Relaxed structures from a DFT study of interstitial H near the interface of amorphous Al2O3 on β-Ga2O3(-201)

They can include metastable forms and reference structures, such as a clean host or a free molecule. Learned potentials proposed many of the starting structures, and made any amorphous part.

A periodic cell (Al48Ga60HO162, charge +1), relaxed in r2SCAN:
271
Lattice="10.5862 0 0 0.3246 10.5813 0 0 0 25.3893" pbc="T T T"
Al 0.457 9.97 0.03
Ga 3.609 6.71 0.139
Ga 5.943 8.767 0.059
Ga 7.842 0.165 0.426
Ga 9.867 2.296 0.354
Ga 1.706 4.245 0.459
O 5.39 7.004 0.655
O 3.385 4.897 0.832
O 7.588 9.096 1.012
O 0.975 2.697 1.107
O 0.372 5.519 1.074
O 8.362 6.096 1.145
O 4.747 9.98 1.096
O 9.591 0.493 1.194
O 3.879 1.939 1.245
O 6.251 4.051 1.151
O 6.64 1.439 1.274
O 2.59 7.717 1.273
O 10.47 8.496 1.323
O 1.84 10.444 1.324
O 8.838 3.399 1.534
Ga 6.447 5.991 1.74
Ga 4.346 3.767 2.075
Ga 2.076 1.615 2.244
Ga 8.686 8.071 2.186
Ga 3.214 9.286 2.163
Ga 1.049 7.215 2.266
Ga 5.067 0.783 2.42
Ga 9.473 4.962 2.44
Ga 7.279 2.835 2.492
Ga 10.845 10.128 2.642
O 5.056 5.329 3.091
O 7.101 7.341 3.058
O 2.776 3.233 3.162
O 3.32 0.386 3.299
O 5.509 2.524 3.342
O 9.878 6.694 3.26
O 2.111 6.021 3.408
O 4.304 8.171 3.384
O 1.485 8.831 3.413
O 0.636 1.089 3.497
O 9.259 9.446 3.462
O 6.467 10.239 3.503
O 8.333 1.746 3.636
O 10.519 3.946 3.614
O 7.516 4.558 3.58
H 6.562 4.909 3.559
Ga 3.825 6.483 3.952
Ga 6.002 8.511 3.998
Ga 1.676 4.364 4.097
Ga 7.793 0.084 4.192
Ga 10.018 2.263 4.18
Ga 9.771 6.856 5.144
Ga 3.211 0.494 5.166
Ga 5.393 2.606 5.214
Ga 1.397 8.928 5.264
Ga 7.649 4.661 5.503
O 4.921 0.913 5.715
O 0.879 7.237 5.721
O 3.094 9.395 5.73
O 7.09 2.972 5.822
O 9.353 5.169 5.762
O 4.254 3.821 5.937
O 3.705 6.575 5.851
O 8.618 8.021 5.944
O 5.885 8.664 5.883
O 7.705 0.212 6.026
O 2.086 1.694 5.97
O 9.898 2.362 6.024
O 1.533 4.464 5.954
O 6.443 5.914 5.978
O 10.807 10.139 5.986
Ga 4.122 8.323 6.936
Ga 0.532 1.102 7
Ga 2.717 3.223 6.989
Ga 10.349 4.101 7.04
Ga 4.867 5.357 6.974
Ga 1.922 6.207 6.968
Ga 7.067 7.467 6.983
Ga 9.256 9.546 7.003
Ga 6.275 10.448 6.995
Ga 8.136 1.957 7.08
O 2.547 7.756 7.94
O 9.349 0.74 8.029
O 0.953 2.868 8.016
O 8.736 3.564 7.999
O 3.138 5 7.992
O 0.39 5.633 8.03
O 5.295 7.1 7.982
O 7.477 9.186 7.999
O 4.732 9.857 7.973
O 6.568 1.385 8.053
O 1.573 0.027 8.21
O 3.76 2.154 8.201
O 5.926 4.28 8.213
O 8.117 6.382 8.209
O 10.301 8.481 8.211
Ga 3.265 0.475 8.774
Ga 5.432 2.611 8.812
Ga 7.595 4.738 8.847
Ga 9.803 6.815 8.812
Ga 1.407 8.93 8.784
Ga 9.216 0.885 9.894
Ga 0.812 3.023 9.883
Ga 2.999 5.136 9.87
Ga 5.185 7.238 9.857
Ga 7.361 9.342 9.869
O 0.333 1.331 10.41
O 2.519 3.447 10.402
O 4.695 5.565 10.43
O 6.882 7.657 10.419
O 9.058 9.777 10.413
O 3.138 0.622 10.626
O 8.053 2.102 10.627
O 10.224 4.224 10.624
O 4.013 8.43 10.605
O 1.27 9.072 10.634
O 6.198 10.556 10.607
O 5.312 2.757 10.664
O 7.485 4.878 10.692
O 1.838 6.327 10.652
O 9.679 6.97 10.668
Ga 1.371 0.262 11.639
Ga 4.654 9.97 11.628
Ga 6.496 1.513 11.652
Ga 3.549 2.395 11.672
Ga 8.682 3.642 11.674
Ga 5.71 4.515 11.724
Ga 0.272 5.75 11.689
Ga 7.901 6.617 11.728
Ga 2.467 7.857 11.662
Ga 10.099 8.716 11.674
O 2 1.796 12.641
O 10.718 10.271 12.629
O 4.747 1.156 12.712
O 6.944 3.281 12.738
O 4.139 3.944 12.671
O 6.333 6.055 12.713
O 8.539 8.16 12.67
O 2.889 9.596 12.666
O 7.537 0.431 12.83
O 9.732 2.563 12.832
O 1.314 4.663 12.843
O 9.13 5.397 12.777
O 0.698 7.519 12.781
O 5.695 8.896 12.825
O 3.474 6.832 12.937
Ga 9.232 0.886 13.356
Ga 0.837 2.99 13.398
Ga 7.376 9.34 13.416
Ga 2.977 5.141 13.459
Ga 5.166 7.262 13.468
Al 2.798 9.728 14.437
Al 4.675 1.202 14.517
Al 6.891 3.37 14.536
Al 9.144 5.483 14.604
Al 0.568 7.635 14.598
O 4.458 10.144 14.937
O 6.304 1.75 14.996
O 1.3 0.246 15.14
O 8.547 3.861 15.08
O 0.195 5.966 15.111
O 9.086 0.98 15.188
O 0.746 2.921 15.224
O 5.67 4.52 15.203
O 2.171 8.23 15.154
O 3.532 2.304 15.348
O 2.887 5.049 15.266
O 8.014 6.669 15.31
O 5.334 7.367 15.311
O 7.268 9.484 15.253
O 9.99 8.751 15.39
Al 6.433 6.062 15.912
Al 1.863 1.715 16.004
Al 7.311 0.665 16.108
Al 4.065 3.892 16.093
Al 9.644 2.726 16.218
Al 5.564 9.048 16.162
Al 10.498 10.349 16.174
Al 1.357 5.151 16.441
Al 8.46 8.293 16.418
Al 2.345 8.305 16.959
O 5.652 0.127 17.059
O 0.108 1.372 17.122
O 7.973 2.24 17.085
O 10.469 4.176 17.183
O 8.728 10.195 17.231
O 1.505 6.78 17.342
O 6.748 8.079 17.332
O 3.951 9.049 17.254
O 2.637 4.162 17.424
O 6.923 5.245 17.39
O 2.609 1.036 17.539
O 1.04 9.451 17.45
O 5.086 3.515 17.663
O 9.305 7.193 17.697
Al 4.098 0.145 17.905
Al 6.967 3.408 18.089
Al 1.083 0.426 18.273
Al 8.197 5.949 18.358
Al 3.799 4.119 18.714
Al 0.318 7.433 18.672
Al 7.783 0.559 18.798
Al 10.203 4.114 18.912
O 8.452 4.263 18.991
Al 6.62 8.282 19.101
O 6.611 1.927 19.174
O 10.689 5.758 19.551
O 2.094 7.922 19.615
O 4.357 0.457 19.656
O 4.16 5.569 19.65
O 7.469 6.814 19.717
O 4.914 8.349 19.702
O 7.531 9.649 19.698
O 1.149 0.192 19.948
O 9.119 0.7 19.894
O 0.443 2.886 19.863
O 10.29 8.599 19.909
O 3.473 2.951 20.002
Al 3.597 7.185 20.091
Al 5.197 2.077 20.27
Al 1.923 3.081 20.812
Al 1.219 9.121 20.828
Al 9.043 9.616 20.842
Al 4.393 9.723 20.774
Al 10.511 1.291 20.885
O 5.795 3.736 20.969
Al 5.014 5.316 21.327
Al 0.31 5.836 21.293
Al 7.971 6.507 21.388
O 1.644 4.672 21.669
O 4.067 6.878 21.786
O 2.893 9.454 21.751
O 9.229 5.252 21.853
O 8.639 8.044 21.908
O 10.589 10.254 21.918
O 5.379 1.495 21.977
O 1.554 1.844 21.956
O 0.89 7.339 21.992
O 6.391 6.257 22.074
O 5.525 9.338 22.066
O 9.478 2.22 22.243
O 8.132 10.545 22.342
Al 6.14 0.086 22.727
Al 5.582 3.158 22.748
O 4.271 4.436 22.768
Al 5.458 7.666 22.797
Al 8.87 3.745 22.889
Al 9.264 0.653 23.201
Al 2.628 4.781 23.158
O 7.172 3.716 23.481
Al 3.071 9.453 23.531
Al 8.605 8.34 23.645
Al 1.712 1.752 23.675
Al 0.953 7.407 23.716
O 6.898 8.007 23.966
O 3.024 0.565 24.104
O 2.039 3.438 24.16
O 2.167 6.159 24.212
O 9.843 7.07 24.236
O 4.229 8.204 24.152
O 1.505 8.981 24.26
O 0.22 1.058 24.37
O 5.239 2.457 24.412
O 9.707 4.132 24.44
O 9.405 9.757 24.415
O 6.163 10.539 24.487
O 8.246 1.716 24.719
Al 4.457 1.009 25.135
Al 6.798 2.898 25.118
Al 9.574 5.677 25.266

A periodic cell (Al48Ga60HO162, charge +1), relaxed in r2SCAN:
271
Lattice="10.5862 0 0 0.3246 10.5813 0 0 0 25.3893" pbc="T T T"
Al 0.434 9.941 0.033
Ga 3.641 6.706 0.15
Ga 5.954 8.664 0.12
Ga 7.8 0.159 0.448
Ga 9.859 2.249 0.357
Ga 1.599 4.266 0.369
O 3.314 4.886 0.709
O 5.418 6.92 0.768
O 0.977 2.679 1.058
O 0.352 5.534 1.068
O 7.571 9.086 1.051
O 4.723 9.883 1.095
O 9.574 0.476 1.193
O 3.928 1.894 1.231
O 6.176 3.998 1.155
O 8.349 6.139 1.162
O 2.578 7.684 1.272
O 10.47 8.502 1.319
O 1.839 10.438 1.319
O 6.614 1.387 1.429
O 8.796 3.398 1.407
Ga 4.249 3.763 1.843
Ga 6.46 5.897 1.998
Ga 2.053 1.6 2.229
Ga 1.022 7.179 2.246
Ga 8.675 8.035 2.196
Ga 3.172 9.242 2.181
Ga 5.058 0.623 2.334
Ga 7.307 2.887 2.501
Ga 9.391 4.952 2.483
Ga 10.831 10.111 2.64
O 2.777 3.223 3.077
O 4.918 5.241 3.092
O 7.102 7.356 3.151
O 3.344 0.395 3.286
O 9.893 6.717 3.26
O 7.685 4.645 3.37
O 2.081 6.012 3.405
O 4.292 8.149 3.408
O 1.497 8.833 3.407
O 0.634 1.077 3.491
O 9.246 9.448 3.459
O 8.337 1.762 3.634
O 5.586 2.848 3.56
H 5.377 3.858 3.598
O 10.537 3.912 3.556
O 6.434 10.25 3.558
Ga 3.781 6.468 3.967
Ga 5.979 8.51 4.05
Ga 1.679 4.337 4.057
Ga 7.791 0.095 4.184
Ga 10.024 2.261 4.183
Ga 9.786 6.876 5.145
Ga 3.228 0.519 5.154
Ga 7.612 4.762 5.232
Ga 1.415 8.95 5.261
Ga 5.47 2.594 5.456
O 4.941 0.898 5.729
O 9.318 5.192 5.728
O 0.891 7.265 5.722
O 3.113 9.42 5.729
O 7.179 3.076 5.826
O 1.536 4.473 5.923
O 6.432 5.942 5.944
O 3.695 6.582 5.862
O 5.886 8.68 5.919
O 7.715 0.24 6.02
O 2.104 1.715 5.958
O 9.92 2.379 6.023
O 4.264 3.832 5.985
O 8.632 8.043 5.951
O 10.823 10.161 5.981
Ga 0.55 1.122 6.997
Ga 2.703 3.25 7.003
Ga 10.33 4.133 7.007
Ga 4.881 5.382 6.984
Ga 1.931 6.223 6.957
Ga 7.085 7.464 6.976
Ga 4.126 8.344 6.954
Ga 9.268 9.571 7
Ga 6.298 10.443 7.018
Ga 8.174 2.009 7.079
O 2.553 7.776 7.942
O 9.356 0.755 8.025
O 6.562 1.445 7.999
O 0.964 2.891 8.003
O 3.131 5.02 8
O 0.386 5.655 8.001
O 5.304 7.106 7.984
O 7.492 9.206 8.008
O 4.744 9.87 7.996
O 8.795 3.56 8.058
O 1.585 0.047 8.209
O 3.768 2.17 8.202
O 5.936 4.3 8.219
O 8.123 6.398 8.21
O 10.308 8.503 8.213
Ga 3.274 0.493 8.78
Ga 5.433 2.637 8.83
Ga 7.616 4.744 8.827
Ga 9.812 6.834 8.806
Ga 1.414 8.95 8.784
Ga 9.223 0.898 9.89
Ga 0.812 3.039 9.87
Ga 2.998 5.147 9.875
Ga 5.192 7.244 9.86
Ga 7.371 9.35 9.879
O 0.339 1.346 10.406
O 2.52 3.456 10.402
O 4.697 5.573 10.434
O 6.887 7.666 10.422
O 9.067 9.791 10.417
O 3.143 0.634 10.631
O 8.053 2.107 10.628
O 10.234 4.236 10.629
O 4.021 8.438 10.608
O 1.276 9.086 10.634
O 6.205 10.571 10.604
O 5.314 2.767 10.674
O 7.491 4.885 10.684
O 1.839 6.34 10.653
O 9.686 6.981 10.663
Ga 1.374 0.274 11.638
Ga 4.66 9.979 11.628
Ga 6.501 1.521 11.659
Ga 3.549 2.406 11.677
Ga 8.686 3.651 11.665
Ga 5.716 4.524 11.724
Ga 0.276 5.76 11.691
Ga 7.908 6.62 11.722
Ga 2.472 7.868 11.662
Ga 10.105 8.726 11.674
O 2.002 1.804 12.646
O 10.723 10.281 12.63
O 4.749 1.162 12.715
O 6.947 3.287 12.738
O 4.143 3.953 12.674
O 6.338 6.062 12.712
O 8.544 8.167 12.667
O 2.893 9.604 12.666
O 7.54 0.437 12.834
O 9.733 2.572 12.83
O 1.318 4.673 12.847
O 9.134 5.405 12.775
O 0.701 7.528 12.781
O 5.7 8.905 12.824
O 3.478 6.84 12.938
Ga 9.236 0.895 13.355
Ga 0.838 2.999 13.398
Ga 7.382 9.344 13.417
Ga 2.981 5.149 13.462
Ga 5.171 7.27 13.464
Al 2.799 9.73 14.437
Al 4.676 1.204 14.52
Al 6.892 3.373 14.536
Al 9.143 5.486 14.602
Al 0.568 7.637 14.597
O 4.458 10.145 14.94
O 6.304 1.752 14.998
O 1.302 0.245 15.144
O 8.548 3.863 15.08
O 0.195 5.968 15.111
O 9.089 0.983 15.189
O 0.747 2.92 15.224
O 5.669 4.522 15.202
O 2.172 8.231 15.152
O 2.888 5.05 15.269
O 8.013 6.672 15.308
O 5.334 7.37 15.309
O 7.269 9.487 15.254
O 3.532 2.304 15.352
O 9.99 8.753 15.388
Al 6.432 6.064 15.91
Al 1.863 1.715 16.009
Al 7.312 0.666 16.109
Al 4.066 3.892 16.093
Al 9.644 2.725 16.215
Al 5.563 9.049 16.162
Al 10.5 10.349 16.172
Al 1.357 5.149 16.44
Al 8.459 8.294 16.416
Al 2.347 8.303 16.956
O 5.651 0.126 17.064
O 0.11 1.369 17.124
O 7.973 2.24 17.085
O 10.467 4.174 17.179
O 8.727 10.194 17.231
O 1.507 6.779 17.339
O 6.745 8.078 17.331
O 3.952 9.045 17.259
O 2.635 4.158 17.426
O 6.923 5.244 17.386
O 2.609 1.032 17.546
O 1.039 9.445 17.451
O 5.086 3.514 17.662
O 9.304 7.192 17.69
Al 4.098 0.141 17.913
Al 6.966 3.406 18.088
Al 1.083 0.418 18.276
Al 8.199 5.947 18.352
Al 3.799 4.114 18.715
Al 0.317 7.432 18.664
Al 7.78 0.554 18.798
Al 10.201 4.109 18.908
O 8.45 4.26 18.988
Al 6.617 8.278 19.099
O 6.607 1.922 19.174
O 10.692 5.753 19.536
O 2.091 7.912 19.619
O 4.356 0.447 19.669
O 4.163 5.564 19.651
O 7.469 6.812 19.71
O 4.915 8.344 19.717
O 7.525 9.645 19.698
O 1.144 0.173 19.95
O 9.115 0.694 19.896
O 0.438 2.876 19.857
O 10.281 8.589 19.907
O 3.476 2.943 20.003
Al 3.595 7.179 20.095
Al 5.197 2.067 20.274
Al 1.92 3.071 20.804
Al 1.21 9.102 20.835
Al 9.035 9.609 20.84
Al 4.388 9.715 20.789
Al 10.509 1.279 20.885
O 5.802 3.73 20.966
Al 5.016 5.31 21.323
Al 0.319 5.837 21.277
Al 7.973 6.504 21.378
O 1.652 4.67 21.646
O 9.236 5.255 21.828
O 4.065 6.868 21.791
O 2.888 9.435 21.766
O 1.544 1.826 21.941
O 8.619 8.045 21.912
O 10.579 10.242 21.919
O 5.382 1.492 21.989
O 0.877 7.344 21.983
O 6.393 6.253 22.067
O 5.504 9.335 22.101
O 9.472 2.212 22.253
O 8.121 10.541 22.337
Al 6.137 0.079 22.749
Al 5.601 3.162 22.739
O 4.28 4.429 22.767
Al 5.458 7.648 22.806
Al 8.897 3.761 22.877
Al 2.631 4.779 23.142
Al 9.252 0.635 23.197
O 7.194 3.742 23.471
Al 3.073 9.421 23.546
Al 1.695 1.729 23.659
Al 0.933 7.392 23.712
Al 8.592 8.327 23.652
O 6.887 7.984 23.986
O 3.026 0.551 24.094
O 2.029 3.417 24.116
O 2.135 6.144 24.187
O 9.825 7.071 24.236
O 4.231 8.152 24.183
O 1.498 8.964 24.262
O 0.2 1.037 24.362
O 5.275 2.468 24.412
O 9.736 4.17 24.41
O 9.381 9.749 24.419
O 6.174 10.529 24.519
O 8.193 1.7 24.745
Al 4.473 1.018 25.079
Al 6.834 2.962 25.105
Al 9.539 5.688 25.286

A periodic cell (Al48Ga60HO162, charge -1), relaxed in r2SCAN:
271
Lattice="10.5862 0 0 0.3246 10.5813 0 0 0 25.3893" pbc="T T T"
Al 0.482 9.925 0.031
Ga 5.976 8.665 0.1
Ga 3.674 6.658 0.215
Ga 9.872 2.229 0.3
Ga 7.852 0.104 0.355
Ga 1.683 4.198 0.492
O 5.459 6.922 0.731
O 3.372 4.856 0.789
O 0.959 2.613 1.039
O 7.636 9.026 0.97
O 9.613 0.447 1.135
O 6.701 1.408 1.146
O 0.396 5.498 1.073
O 8.374 6.077 1.133
O 4.771 9.94 1.08
O 3.959 1.904 1.32
O 8.741 3.384 1.278
O 6.154 3.957 1.271
O 2.61 7.691 1.288
O 10.482 8.496 1.304
O 1.873 10.424 1.304
Ga 6.45 5.853 1.988
Ga 4.292 3.827 2.119
Ga 2.097 1.58 2.209
Ga 1.012 7.209 2.233
Ga 8.666 8.074 2.239
Ga 3.209 9.278 2.173
Ga 5.123 0.67 2.455
Ga 7.361 2.795 2.502
Ga 9.331 4.944 2.458
Ga 10.792 10.145 2.654
O 2.568 3.298 3.003
O 4.889 5.463 3.062
O 7.141 7.259 3.155
O 3.347 0.383 3.312
O 9.866 6.726 3.25
O 7.662 4.564 3.366
O 2.02 6.078 3.446
O 1.455 8.845 3.404
O 6.492 9.968 3.376
O 0.73 1.041 3.512
O 8.607 1.695 3.461
O 4.248 8.216 3.453
O 9.202 9.503 3.456
O 6.181 1.786 3.58
O 10.471 3.949 3.561
H 4.674 3.317 3.73
Ga 3.724 6.538 3.971
Ga 7.644 0.244 4.075
Ga 1.593 4.41 4.063
Ga 5.985 8.384 4.05
Ga 10.142 2.251 4.19
Ga 5.35 2.654 5.073
Ga 9.733 6.891 5.123
Ga 3.17 0.523 5.164
Ga 7.548 4.762 5.208
Ga 1.355 8.967 5.242
O 9.247 5.224 5.741
O 4.838 0.984 5.768
O 7.035 3.109 5.787
O 0.822 7.294 5.754
O 3.032 9.441 5.776
O 1.477 4.5 5.935
O 6.395 5.97 5.944
O 3.637 6.608 5.882
O 8.582 8.057 5.945
O 5.829 8.685 5.916
O 7.643 0.293 5.958
O 2.038 1.729 5.973
O 9.878 2.413 6.015
O 10.779 10.187 5.984
O 4.241 3.815 6.073
Ga 4.08 8.354 6.947
Ga 9.197 9.613 6.934
Ga 0.487 1.148 7.002
Ga 8.069 2.043 6.996
Ga 2.676 3.255 6.991
Ga 10.275 4.156 6.993
Ga 4.845 5.376 6.959
Ga 1.884 6.243 6.965
Ga 7.033 7.494 6.966
Ga 6.227 10.509 6.958
O 9.29 0.793 7.992
O 6.537 1.444 8.034
O 0.911 2.92 8.009
O 8.725 3.575 8.028
O 3.071 5.048 8.016
O 0.329 5.675 8.014
O 5.257 7.12 7.988
O 2.506 7.791 7.973
O 7.441 9.248 7.975
O 4.707 9.883 7.999
O 1.521 0.081 8.236
O 8.063 6.438 8.229
O 10.236 8.553 8.211
O 3.686 2.198 8.266
O 5.88 4.349 8.264
Ga 3.23 0.499 8.769
Ga 5.385 2.658 8.774
Ga 7.575 4.767 8.811
Ga 9.759 6.875 8.782
Ga 1.351 8.975 8.763
Ga 9.176 0.929 9.843
Ga 5.157 7.262 9.846
Ga 7.332 9.383 9.833
Ga 0.778 3.059 9.86
Ga 2.963 5.169 9.868
O 0.284 1.374 10.414
O 2.47 3.491 10.437
O 6.846 7.707 10.426
O 9.017 9.83 10.417
O 4.65 5.607 10.465
O 5.848 0 10.613
O 3.104 0.642 10.635
O 8.029 2.129 10.637
O 10.204 4.255 10.637
O 3.992 8.45 10.622
O 1.237 9.104 10.631
O 5.283 2.786 10.658
O 7.466 4.912 10.683
O 1.81 6.356 10.674
O 9.653 7.009 10.657
Ga 1.339 0.292 11.621
Ga 6.469 1.54 11.634
Ga 4.629 9.993 11.623
Ga 3.525 2.421 11.66
Ga 8.656 3.672 11.659
Ga 5.689 4.539 11.708
Ga 0.244 5.782 11.684
Ga 7.878 6.649 11.704
Ga 2.441 7.888 11.661
Ga 10.069 8.753 11.655
O 1.976 1.817 12.644
O 10.694 10.299 12.631
O 4.723 1.182 12.713
O 6.923 3.314 12.739
O 4.123 3.962 12.681
O 6.317 6.08 12.712
O 8.517 8.19 12.666
O 2.861 9.62 12.669
O 7.503 0.468 12.84
O 9.701 2.601 12.841
O 9.111 5.436 12.775
O 0.672 7.553 12.785
O 5.666 8.926 12.838
O 1.284 4.699 12.862
O 3.447 6.863 12.957
Ga 9.205 0.917 13.341
Ga 0.815 3.015 13.388
Ga 7.353 9.368 13.408
Ga 2.958 5.163 13.454
Ga 5.149 7.282 13.465
Al 2.785 9.747 14.435
Al 4.662 1.225 14.513
Al 6.881 3.397 14.533
Al 9.135 5.51 14.594
Al 0.559 7.656 14.595
O 4.443 10.168 14.94
O 6.289 1.776 15
O 1.29 0.263 15.143
O 8.54 3.89 15.078
O 0.184 5.989 15.117
O 9.081 0.997 15.182
O 0.736 2.933 15.219
O 5.663 4.547 15.212
O 2.16 8.251 15.16
O 2.877 5.062 15.266
O 8.01 6.693 15.316
O 5.328 7.387 15.314
O 7.257 9.507 15.251
O 3.521 2.323 15.354
O 9.984 8.768 15.395
Al 6.431 6.088 15.925
Al 1.853 1.73 16.009
Al 7.303 0.686 16.109
Al 4.062 3.91 16.095
Al 9.64 2.747 16.209
Al 5.558 9.069 16.162
Al 10.498 10.37 16.167
Al 1.359 5.167 16.442
Al 8.461 8.306 16.424
Al 2.339 8.325 16.966
O 5.641 0.142 17.058
O 0.107 1.391 17.12
O 7.972 2.265 17.063
O 10.481 4.188 17.186
O 8.723 10.211 17.226
O 1.508 6.792 17.342
O 6.749 8.089 17.332
O 3.948 9.063 17.256
O 2.651 4.18 17.429
O 6.931 5.255 17.394
O 1.038 9.474 17.446
O 2.603 1.049 17.546
O 5.096 3.516 17.66
O 9.315 7.195 17.699
Al 4.092 0.155 17.92
Al 6.976 3.408 18.09
Al 1.073 0.441 18.287
Al 8.216 5.945 18.359
Al 3.814 4.112 18.722
Al 0.333 7.418 18.691
Al 7.805 0.545 18.813
Al 10.228 4.105 18.921
O 8.472 4.256 18.98
Al 6.632 8.275 19.109
O 6.631 1.918 19.171
O 10.717 5.745 19.558
O 2.114 7.908 19.617
O 4.375 0.449 19.668
O 4.183 5.559 19.654
O 7.488 6.81 19.714
O 4.926 8.344 19.698
O 7.558 9.635 19.693
O 9.171 0.691 19.861
O 0.488 2.875 19.852
O 10.309 8.585 19.912
O 1.19 0.171 19.952
O 3.5 2.942 20.006
Al 3.619 7.174 20.107
Al 5.228 2.071 20.295
Al 1.954 3.071 20.833
Al 4.416 9.714 20.794
Al 10.545 1.273 20.897
Al 1.24 9.101 20.852
Al 9.066 9.601 20.861
O 5.831 3.718 20.982
Al 5.034 5.291 21.343
Al 0.334 5.816 21.312
Al 7.993 6.49 21.39
O 1.675 4.658 21.684
O 9.244 5.23 21.823
O 4.098 6.861 21.789
O 2.925 9.432 21.774
O 8.659 8.024 21.918
O 10.612 10.233 21.899
O 5.409 1.478 21.987
O 1.596 1.82 21.96
O 0.91 7.329 21.992
O 6.413 6.233 22.063
O 5.567 9.312 22.058
O 9.513 2.207 22.204
O 8.158 10.555 22.281
Al 6.178 0.062 22.734
Al 5.628 3.137 22.796
O 4.297 4.404 22.771
Al 5.491 7.642 22.814
Al 8.903 3.721 22.892
Al 9.278 0.638 23.198
Al 2.657 4.749 23.197
O 7.215 3.705 23.522
Al 3.12 9.424 23.571
Al 1.763 1.713 23.69
Al 0.992 7.369 23.729
Al 8.639 8.257 23.677
O 6.926 7.946 23.964
O 3.089 0.54 24.123
O 2.077 3.398 24.171
O 2.217 6.15 24.199
O 9.881 7.015 24.233
O 4.283 8.17 24.171
O 0.263 0.992 24.324
O 1.542 8.946 24.26
O 5.297 2.422 24.431
O 9.805 4.137 24.369
O 9.431 9.701 24.37
O 6.218 10.477 24.48
O 8.307 1.634 24.599
Al 4.541 0.971 25.187
Al 6.86 2.848 25.203
Al 9.592 5.624 25.287
